Relaxed crystal structures

NaFeO2 (Pna21), relaxed in r2SCAN:
{"group": "Pna2_1", "cell": {"a": 5.669, "b": 7.066, "c": 5.37}, "sites": [["Na", "4a", 0.4226, 0.1224, 0.49], ["Fe", "4a", 0.0688, 0.127, 0.0031], ["O", "4a", 0.3859, 0.1619, 0.9217], ["O", "4a", 0.0441, 0.0882, 0.3444]]}

Na3Fe4O8 (P-4), relaxed in r2SCAN:
{"group": "P-4", "cell": {"a": 5.201, "c": 7.484}, "sites": [["Na", "1d", 0.5, 0.5, 0.5], ["Na", "2g", 0, 0.5, 0.2055], ["Fe", "1c", 0.5, 0.5, 0], ["Fe", "1b", 0, 0, 0.5], ["Fe", "2g", 0, 0.5, 0.7597], ["O", "4h", 0.332, 0.2451, 0.1017], ["O", "4h", 0.2521, 0.8262, 0.3706]]}

Na3Fe5O8 (P-4), relaxed in r2SCAN:
{"group": "P-4", "cell": {"a": 5.055, "c": 7.945}, "sites": [["Na", "1d", 0.5, 0.5, 0.5], ["Na", "2g", 0, 0.5, 0.2335], ["Fe", "1a", 0, 0, 0], ["Fe", "1c", 0.5, 0.5, 0], ["Fe", "1b", 0, 0, 0.5], ["Fe", "2g", 0, 0.5, 0.7621], ["O", "4h", 0.2916, 0.2122, 0.0948], ["O", "4h", 0.2538, 0.8213, 0.3715]]}

Na5Fe4O8 (P-4), relaxed in r2SCAN:
{"group": "P-4", "cell": {"a": 5.264, "c": 8.133}, "sites": [["Na", "1d", 0.5, 0.5, 0.5], ["Na", "2g", 0, 0.5, 0.2567], ["Na", "2e", 0, 0, 0.1492], ["Fe", "1c", 0.5, 0.5, 0], ["Fe", "1b", 0, 0, 0.5], ["Fe", "2g", 0, 0.5, 0.7489], ["O", "4h", 0.3266, 0.2594, 0.1294], ["O", "4h", 0.2342, 0.8269, 0.3669]]}

CuFe2O4 (I-4), relaxed in r2SCAN:
{"group": "I-4", "cell": {"a": 4.683, "c": 8.299}, "sites": [["Cu", "2a", 0, 0, 0], ["Fe", "2b", 0, 0, 0.5], ["Fe", "2d", 0, 0.5, 0.75], ["O", "8g", 0.291, 0.2242, 0.1112]]}

CuFe2O4 (C2/c), relaxed in r2SCAN:
{"group": "I2/a", "cell": {"a": 5.974, "b": 8.135, "c": 6.016, "beta": 94.14}, "sites": [["Fe", "4e", 0.25, 0.8729, 0], ["Cu", "4b", 0, 0.5, 0], ["Fe", "4d", 0.25, 0.25, 0.25], ["O", "8f", 0.4863, 0.2576, 0.0078], ["O", "8f", 0.2254, 0.4898, 0.2536]]}

CuFe2O4 (Cm), relaxed in r2SCAN:
{"group": "Im", "cell": {"a": 5.819, "b": 5.878, "c": 8.569, "beta": 90.58}, "sites": [["Cu", "2a", 0.75, 0, 0.125], ["Cu", "2a", -0.002, 0, 0.5024], ["Fe", "2a", 0.2498, 0, 0.8874], ["Fe", "2a", 0.495, 0, 0.5067], ["Fe", "4b", 0.25, 0.2466, 0.2581], ["O", "2a", 0.4859, 0, 0.2692], ["O", "2a", 0.0244, 0, 0.2396], ["O", "4b", 0.7443, 0.2721, 0.9923], ["O", "2a", 0.5043, 0, 0.7485], ["O", "2a", 0.9773, 0, 0.7716], ["O", "4b", 0.2522, 0.2649, 0.0152]]}
